Relaxed structures from a DFT study of these cases:
- Pt in place of one Ti atom in the top plane of the Ti(0001) surface
- Pt in place of one Ti atom 2.2 Å below the Ti(0001) surface
- Pt in place of one Ti atom 4.5 Å below the Ti(0001) surface

They can include metastable forms, forms that only their symmetry keeps from distorting, and reference structures, such as a clean host or a free molecule. Many lattices were held, and may come from another functional. Learned potentials proposed many of the starting structures, and made any amorphous part.

A slab (1 Pt and 41 Ti atoms), relaxed in rev-vdW-DF2 with the first 14 atoms held:
42
Lattice="7.7096 0 0 -3.8548 6.6767 0 0 0 25" pbc="T T F"
Ti 6.058 0.318 5.5
Ti 1.101 1.272 5.5
Ti 3.855 2.225 5.5
Ti -1.101 3.179 5.5
Ti 1.652 4.133 5.5
Ti 4.405 5.087 5.5
Ti -0.551 6.041 5.5
Ti 4.406 0.636 7.805
Ti -0.551 1.59 7.805
Ti 2.203 2.543 7.805
Ti 4.956 3.497 7.805
Ti 0 4.451 7.805
Ti 2.753 5.405 7.805
Ti -2.203 6.359 7.805
Ti 6.062 0.309 10.144
Ti 1.11 1.279 10.138
Ti 3.86 2.223 10.145
Ti -1.108 3.182 10.137
Ti 1.656 4.129 10.137
Ti 4.402 5.085 10.141
Ti -0.552 6.044 10.139
Ti 4.407 0.64 12.429
Ti -0.528 1.599 12.422
Ti 2.222 2.538 12.442
Ti -0.008 4.438 12.428
Ti -2.212 6.361 12.425
Ti 4.963 3.484 12.459
Ti 2.755 5.389 12.497
Ti 6.087 0.333 14.708
Ti 1.616 4.149 14.745
Ti -0.535 6.027 14.749
Ti 1.104 1.296 14.791
Ti -1.143 3.162 14.829
Ti 4.423 5.092 14.759
Ti 3.852 2.246 14.851
Ti 4.526 0.494 16.913
Ti -0.54 1.426 16.949
Pt 2.843 5.132 16.854
Ti -2.123 6.325 16.941
Ti 2.229 2.455 17.017
Ti -0.02 4.394 16.96
Ti 4.983 3.417 17.069

A slab (1 Pt and 41 Ti atoms), relaxed in rev-vdW-DF2 with the first 14 atoms held:
42
Lattice="7.7096 0 0 -3.8548 6.6767 0 0 0 25" pbc="T T F"
Ti 6.058 0.318 5.5
Ti 1.101 1.272 5.5
Ti 3.855 2.225 5.5
Ti -1.101 3.179 5.5
Ti 1.652 4.133 5.5
Ti 4.405 5.087 5.5
Ti -0.551 6.041 5.5
Ti 4.406 0.636 7.805
Ti -0.551 1.59 7.805
Ti 2.203 2.543 7.805
Ti 4.956 3.497 7.805
Ti 0 4.451 7.805
Ti 2.753 5.405 7.805
Ti -2.203 6.359 7.805
Ti 6.059 0.312 10.14
Ti 1.106 1.276 10.139
Ti 3.858 2.22 10.14
Ti -1.102 3.179 10.138
Ti 1.656 4.136 10.139
Ti 4.4 5.088 10.14
Ti -0.556 6.04 10.139
Ti 4.404 0.63 12.429
Ti -0.547 1.595 12.434
Ti 2.211 2.543 12.43
Ti 4.961 3.49 12.437
Ti -0.006 4.447 12.435
Ti -2.206 6.361 12.429
Ti 2.754 5.404 12.505
Ti 6.066 0.325 14.739
Ti 1.639 4.13 14.742
Ti 4.41 5.077 14.742
Ti 1.091 1.277 14.787
Ti 3.864 2.228 14.796
Ti -1.107 3.178 14.819
Ti -0.549 6.023 14.788
Pt 2.744 5.373 16.861
Ti 4.411 0.614 16.957
Ti -0.552 1.554 16.976
Ti 2.207 2.526 16.966
Ti 4.933 3.501 16.989
Ti 0.009 4.45 16.985
Ti -2.206 6.355 16.955

A slab (1 Pt and 41 Ti atoms), relaxed in rev-vdW-DF2 with the first 14 atoms held:
42
Lattice="7.7096 0 0 -3.8548 6.6767 0 0 0 25" pbc="T T F"
Ti 6.058 0.318 5.5
Ti 1.101 1.272 5.5
Ti 3.855 2.225 5.5
Ti -1.101 3.179 5.5
Ti 1.652 4.133 5.5
Ti 4.405 5.087 5.5
Ti -0.551 6.041 5.5
Ti 4.406 0.636 7.805
Ti -0.551 1.59 7.805
Ti 2.203 2.543 7.805
Ti 4.956 3.497 7.805
Ti 0 4.451 7.805
Ti 2.753 5.405 7.805
Ti -2.203 6.359 7.805
Ti 3.834 2.223 10.129
Ti -1.088 3.153 10.135
Ti 1.659 4.138 10.135
Ti 6.053 0.342 10.16
Ti 1.103 1.272 10.173
Ti 4.42 5.098 10.151
Ti -0.556 6.029 10.177
Ti 4.35 0.654 12.43
Ti 2.209 2.628 12.449
Ti 4.962 3.433 12.391
Ti -0.019 4.432 12.395
Ti 2.747 5.414 12.408
Ti -0.531 1.61 12.466
Ti -2.17 6.378 12.466
Pt -0.477 5.994 14.581
Ti 4.324 5.011 14.721
Ti 6.186 0.342 14.754
Ti 1.194 1.359 14.784
Ti 3.835 2.233 14.797
Ti -1.158 3.326 14.843
Ti 1.592 4.259 14.911
Ti -2.014 6.154 16.7
Ti 4.468 0.388 16.767
Ti -0.438 1.635 16.906
Ti 2.239 2.566 16.997
Ti 4.987 3.468 16.977
Ti 2.834 5.445 17.005
Ti 0.025 4.403 17.283

A slab (1 Pt and 41 Ti atoms), relaxed in rev-vdW-DF2 with the first 14 atoms held:
42
Lattice="7.7096 0 0 -3.8548 6.6767 0 0 0 25" pbc="T T F"
Ti 6.058 0.318 5.5
Ti 1.101 1.272 5.5
Ti 3.855 2.225 5.5
Ti -1.101 3.179 5.5
Ti 1.652 4.133 5.5
Ti 4.405 5.087 5.5
Ti -0.551 6.041 5.5
Ti 4.406 0.636 7.805
Ti -0.551 1.59 7.805
Ti 2.203 2.543 7.805
Ti 4.956 3.497 7.805
Ti 0 4.451 7.805
Ti 2.753 5.405 7.805
Ti -2.203 6.359 7.805
Ti 6.091 0.355 10.15
Ti 3.791 2.222 10.125
Ti -1.083 3.136 10.147
Ti 1.686 4.195 10.126
Ti 4.447 5.032 10.124
Ti -0.548 6.042 10.099
Ti 1.056 1.28 10.152
Ti 4.313 0.672 12.387
Pt -0.545 1.592 12.443
Ti 2.104 2.622 12.433
Ti 4.948 3.368 12.432
Ti 0.088 4.521 12.39
Ti 2.88 5.458 12.432
Ti -2.175 6.254 12.389
Ti 5.956 0.514 14.713
Ti 0.998 1.076 14.714
Ti 3.739 2.18 14.744
Ti -0.865 3.184 14.719
Ti 1.688 4.263 14.745
Ti 4.516 4.999 14.742
Ti -0.537 6.04 14.792
Ti 2.087 2.541 16.79
Ti 5.032 3.388 16.792
Ti 2.83 5.52 16.79
Ti -2.209 6.33 16.95
Ti 4.403 0.663 16.952
Ti -0.539 1.591 16.971
Ti 0.047 4.45 16.957
